Relaxed surfaces of Ni2OsFeO6 (R3)

Miller indices refer to the conventional cell with roughly a = 5.1 Å, c = 13.7 Å. A slab's termination, or an adsorbate's site, needn't be the most stable one. Unless it was free, the lattice is the bulk crystal's, which may come from another functional.

A (0001) slab (3 Fe, 6 Ni, 18 O and 3 Os atoms, net moment 6 μB), relaxed in r2SCAN+U with the first 10 atoms held:
30
Lattice="5.0567 0 0 -2.5284 4.3793 0 0 0 27.6377" pbc="T T F"
Fe 0 2.92 11.804
O -0.721 1.345 12.695
O 1.724 3.082 12.695
O -1.003 4.331 12.695
Ni 2.528 1.46 13.583
Os 0 0 13.999
O 3.398 0.139 14.972
O 0.95 1.367 14.972
O 3.237 2.873 14.972
Ni 0 2.92 15.834
Fe 0 0 7.724
O 1.778 0.108 8.074
O 4.074 1.485 8.074
O 1.733 2.786 8.074
Ni 0 2.92 9.043
Os 2.528 1.46 9.3
O 0.883 1.57 10.332
O -1.61 2.829 10.332
O 0.727 4.359 10.332
Ni 0 0 11.229
Fe 2.528 1.46 16.443
O -0.794 1.59 17.309
O 1.549 2.897 17.309
O -0.755 4.272 17.309
Ni 0 0 18.369
Os 0 2.92 18.582
O 0.73 1.487 19.584
O -1.606 3.004 19.584
O 0.876 4.268 19.584
Ni 2.528 1.46 20.059

A (10-17) slab (6 Fe, 12 Ni, 36 O and 6 Os atoms, net moment 12 μB), relaxed in r2SCAN+U with the first 24 atoms held:
60
Lattice="5.0567 0 0 -2.5284 11.2115 0 0 0 26.0484" pbc="T T F"
O 1.807 2.157 11.077
Fe 2.528 0.355 11.241
Ni 2.528 9.996 11.172
O -1.659 8.184 11.299
O 4.053 3.426 11.65
Ni 2.528 6.409 12.023
O 0.709 9.684 11.977
O 1.724 4.564 12.164
Os 0 7.91 12.244
O -1.578 11.056 12.596
O -0.721 6.148 12.879
Ni 2.528 2.776 12.974
Fe 0 4.346 13.043
O 3.398 0.964 13.101
O 1.525 7.417 13.452
O 0.709 2.463 13.779
Ni 0 10.4 13.825
Os 0 0.69 14.046
O -0.804 8.556 13.966
O 3.478 3.836 14.398
O 1.807 10.139 14.681
Ni 0 6.767 14.776
Fe 2.528 8.337 14.845
O 0.87 4.955 14.904
O -1.55 10.248 7.293
O 3.402 0.059 7.837
Ni 2.548 1.763 7.96
O 0.725 1.547 8.337
Ni -0.046 9.454 8.43
O -0.736 7.621 8.585
Os 2.547 11.011 8.588
O 3.388 3.059 8.985
O 1.78 9.218 9.186
Ni -0.017 5.972 9.446
O 0.9 4.286 9.507
Fe 2.749 7.611 9.548
O -1.024 10.553 9.864
Ni -0.013 2.474 10.049
O 3.191 5.703 10.098
O 4.264 0.536 10.338
Os 2.5 3.905 10.459
O 0.95 7.06 10.791
O 1.484 0.127 15.235
Ni 0.007 3.211 15.597
O 3.229 6.512 15.598
O 4.377 1.311 15.835
Os 2.533 4.652 15.945
O 0.892 7.919 16.195
Fe 2.522 1.221 16.428
O 1.781 2.944 16.473
Ni 2.449 10.727 16.515
O -1.644 9.049 16.801
O 4.07 4.17 17.025
O 0.627 10.557 17.328
Ni 2.565 7.293 17.406
O 1.806 5.482 17.568
Os 0.133 8.79 17.686
Fe -0.019 5.443 17.971
O -0.748 7.176 18.295
O 1.429 8.453 18.838

A (10-17) slab (6 Fe, 12 Ni, 36 O and 6 Os atoms, net moment 12 μB), relaxed in r2SCAN+U with the first 24 atoms held:
60
Lattice="5.0567 0 0 -2.5284 11.2115 0 0 0 26.0484" pbc="T T F"
O 1.807 2.157 11.077
Fe 2.528 0.355 11.241
Ni 2.528 9.996 11.172
O -1.659 8.184 11.299
O 4.053 3.426 11.65
Ni 2.528 6.409 12.023
O 0.709 9.684 11.977
O 1.724 4.564 12.164
Os 0 7.91 12.244
O -1.578 11.056 12.596
O -0.721 6.148 12.879
Ni 2.528 2.776 12.974
Fe 0 4.346 13.043
O 3.398 0.964 13.101
O 1.525 7.417 13.452
O 0.709 2.463 13.779
Ni 0 10.4 13.825
Os 0 0.69 14.046
O -0.804 8.556 13.966
O 3.478 3.836 14.398
O 1.807 10.139 14.681
Ni 0 6.767 14.776
Fe 2.528 8.337 14.845
O 0.87 4.955 14.904
O -1.551 10.231 7.299
O 3.409 0.058 7.822
Ni 2.553 1.75 7.955
O 0.73 1.55 8.349
Ni -0.04 9.467 8.424
O -0.728 7.623 8.588
Os 2.553 11.012 8.597
O 3.385 3.058 8.984
O 1.782 9.222 9.203
Ni -0.017 5.975 9.446
O 0.898 4.287 9.508
Fe 2.756 7.617 9.542
O -1.012 10.554 9.877
Ni -0.014 2.471 10.047
O 3.19 5.704 10.099
O 4.257 0.542 10.353
Os 2.498 3.905 10.452
O 0.948 7.058 10.797
O 1.501 0.177 15.237
Ni 0.02 3.22 15.595
O 3.224 6.471 15.605
O 4.317 1.335 15.811
Os 2.539 4.643 15.953
O 0.867 7.924 16.182
Fe 2.549 1.155 16.464
O 1.809 2.855 16.466
Ni 2.377 10.711 16.541
O -1.708 9.048 16.71
O 4.081 4.157 17.026
Ni 2.532 7.312 17.423
O 0.557 10.691 17.387
O 1.799 5.454 17.564
Os 0.077 8.801 17.652
Fe -0.034 5.475 17.97
O -0.763 7.199 18.318
O 1.47 8.528 18.755

A (10-14) slab (4 Fe, 8 Ni, 24 O and 4 Os atoms, net moment 9.1 μB), relaxed in r2SCAN+U with the first 18 atoms held:
40
Lattice="5.0567 0 0 0 7.4417 0 0 0 25.1892" pbc="T T F"
O 4.253 0.1 10.628
O 0.87 3.821 10.666
Ni 0 1.924 10.938
Ni 0 5.61 10.981
Fe 2.528 7.117 11.429
Os 2.528 3.327 11.516
O 1.807 1.464 11.706
O 3.237 5.113 11.686
O 4.053 2.556 12.569
O 0.95 6.294 12.62
O 1.724 3.536 13.343
O 3.398 7.257 13.381
Ni 2.528 1.605 13.696
Ni 2.528 5.36 13.653
Fe 0 3.112 14.144
Os 0 6.763 14.231
O 0.709 1.107 14.401
O 4.336 4.9 14.421
O 0.924 6.917 7.317
O 1.771 4.009 7.923
O 3.325 0.402 8.11
Ni 2.429 5.863 8.224
Ni 2.459 2.18 8.339
Os 4.986 7.322 8.721
Fe 0.185 3.755 8.827
O 0.602 1.756 8.863
O 4.264 5.424 8.87
O 3.468 2.867 9.896
O 1.464 6.549 9.871
O 3.461 2.282 15.315
O 1.481 5.93 15.25
O 0.871 3.259 16.142
O 4.391 6.949 16.129
Ni 4.976 4.986 16.344
Ni 0.057 1.389 16.403
Fe 2.51 6.715 16.69
Os 2.669 2.782 16.952
O 1.83 1.006 17.148
O 3.172 4.595 17.078
O 4.002 2.168 17.977

A (01-15) slab (5 Fe, 10 Ni, 30 O and 5 Os atoms, net moment 12 μB), relaxed in r2SCAN+U with the first 20 atoms held:
50
Lattice="5.0567 0 0 2.5284 8.6347 0 0 0 26.3088" pbc="T T F"
O 4.253 0.576 10.941
Ni 5.057 5.817 11.342
Os 5.057 2.369 11.351
O 6.007 4.044 11.443
O 4.336 7.741 11.87
O 3.398 3.006 12.099
Fe 2.528 4.895 12.615
O 6.582 6.564 12.614
Ni 2.528 8.313 12.559
O 0.709 1.615 12.978
O 4.253 5.509 13.281
Ni 2.528 2.115 13.682
Os 5.057 7.302 13.691
O 3.478 0.342 13.783
O 1.807 4.04 14.21
O 3.398 7.939 14.439
Ni 5.057 4.611 14.899
Fe 5.057 1.193 14.955
O 4.053 2.862 14.954
O 5.765 6.548 15.318
O 6.742 6.616 7.327
O 4.106 5.582 7.832
Ni 5.078 7.243 8.012
Fe 5.055 4.034 8.332
O 3.199 0.31 8.411
O 1.849 4.238 8.58
Os 2.504 6.044 8.837
Ni 4.941 0.784 9.054
O 3.448 7.765 9.05
O 4.315 2.749 9.523
O 5.968 6.65 9.789
Fe 2.514 0.004 10.242
O 1.487 1.654 10.24
Ni 2.539 3.392 10.229
O 3.26 5.332 10.545
O 1.72 1.815 15.669
Os 2.535 3.585 16.031
Ni 2.522 7.099 16.055
O 3.47 5.281 16.193
O 4.308 0.331 16.523
O 5.922 4.231 16.85
Fe 5.038 6.227 17.143
Ni 2.539 0.892 17.323
O 3.961 7.803 17.356
O 3.237 2.858 17.642
Ni 5.06 3.007 18.03
O 6.668 6.829 18.001
O 0.855 1.394 18.437
Os 7.372 8.483 18.537
O 6.844 8.542 20.135
